Relaxed crystal structures

AuSn4 (P4/mcc), relaxed in r2SCAN+rVV10:
{"group": "P4/mcc", "cell": {"a": 6.59, "c": 5.699}, "sites": [["Au", "2a", 0, 0, 0.25], ["Sn", "8m", 0.1901, 0.3506, 0]]}

AuSn4 (P4/mcc), relaxed in PBE:
{"group": "P4/mcc", "cell": {"a": 6.684, "c": 5.84}, "sites": [["Au", "2a", 0, 0, 0.25], ["Sn", "8m", 0.1869, 0.3487, 0]]}

CuGa4 (P4/mmm), relaxed in r2SCAN+rVV10:
{"group": "P4/mmm", "cell": {"a": 5.595, "c": 2.712}, "sites": [["Cu", "1a", 0, 0, 0], ["Ga", "4k", 0.2678, 0.2678, 0.5]]}

CuIn4 (P4/mmm), relaxed in r2SCAN+rVV10:
{"group": "P4/mmm", "cell": {"a": 6.162, "c": 3.065}, "sites": [["Cu", "1a", 0, 0, 0], ["In", "4k", 0.2599, 0.2599, 0.5]]}

ZnGa4 (P4/mmm), relaxed in r2SCAN+rVV10:
{"group": "P4/mmm", "cell": {"a": 5.805, "c": 2.694}, "sites": [["Zn", "1a", 0, 0, 0], ["Ga", "4k", 0.2765, 0.2765, 0.5]]}

AuIn4 (P4/mcc), relaxed in r2SCAN+rVV10:
{"group": "P4/mcc", "cell": {"a": 6.27, "c": 6.211}, "sites": [["Au", "2a", 0, 0, 0.25], ["In", "8m", 0.2024, 0.3305, 0]]}

AgIn4 (P4/mcc), relaxed in r2SCAN+rVV10:
{"group": "P4/mcc", "cell": {"a": 6.456, "c": 5.778}, "sites": [["Ag", "2a", 0, 0, 0.25], ["In", "8m", 0.1977, 0.3445, 0]]}

AgGa4 (P4/mmm), relaxed in r2SCAN+rVV10:
{"group": "P4/mmm", "cell": {"a": 5.887, "c": 2.75}, "sites": [["Ag", "1a", 0, 0, 0], ["Ga", "4k", 0.2806, 0.2806, 0.5]]}

KI4 (P4/mcc), relaxed in PBE:
{"group": "P4/mcc", "cell": {"a": 7.078, "c": 9.541}, "sites": [["K", "2a", 0, 0, 0.25], ["I", "8m", 0.1728, 0.3729, 0]]}

PdIn4 (P4/mcc), relaxed in r2SCAN+rVV10:
{"group": "P4/mcc", "cell": {"a": 6.251, "c": 5.873}, "sites": [["Pd", "2a", 0, 0, 0.25], ["In", "8m", 0.1983, 0.3285, 0]]}

NbBi4 (P4/mcc), relaxed in PBE:
{"group": "P4/mcc", "cell": {"a": 7.382, "c": 5.747}, "sites": [["Nb", "2a", 0, 0, 0.25], ["Bi", "8m", 0.1528, 0.3254, 0]]}

MoSb4 (P4/mcc), relaxed in r2SCAN+rVV10:
{"group": "P4/mcc", "cell": {"a": 6.784, "c": 5.597}, "sites": [["Mo", "2a", 0, 0, 0.25], ["Sb", "8m", 0.1563, 0.3301, 0]]}

NbBi4 (P4/mcc), relaxed in r2SCAN+rVV10:
{"group": "P4/mcc", "cell": {"a": 7.254, "c": 5.695}, "sites": [["Nb", "2a", 0, 0, 0.25], ["Bi", "8m", 0.1553, 0.3286, 0]]}

Be4B (P4/mcc), relaxed in r2SCAN+rVV10:
{"group": "P4/mcc", "cell": {"a": 4.734, "c": 3.7}, "sites": [["B", "2a", 0, 0, 0.25], ["Be", "8m", 0.1527, 0.3276, 0]]}

CuAl4 (P4/mcc), relaxed in PBE:
{"group": "P4/mcc", "cell": {"a": 5.691, "c": 5.06}, "sites": [["Cu", "2a", 0, 0, 0.25], ["Al", "8m", 0.1904, 0.3401, 0]]}

PtPb4 (P4/mcc), relaxed in r2SCAN+rVV10:
{"group": "P4/mcc", "cell": {"a": 6.826, "c": 5.929}, "sites": [["Pt", "2a", 0, 0, 0.25], ["Pb", "8m", 0.1702, 0.3285, 0]]}
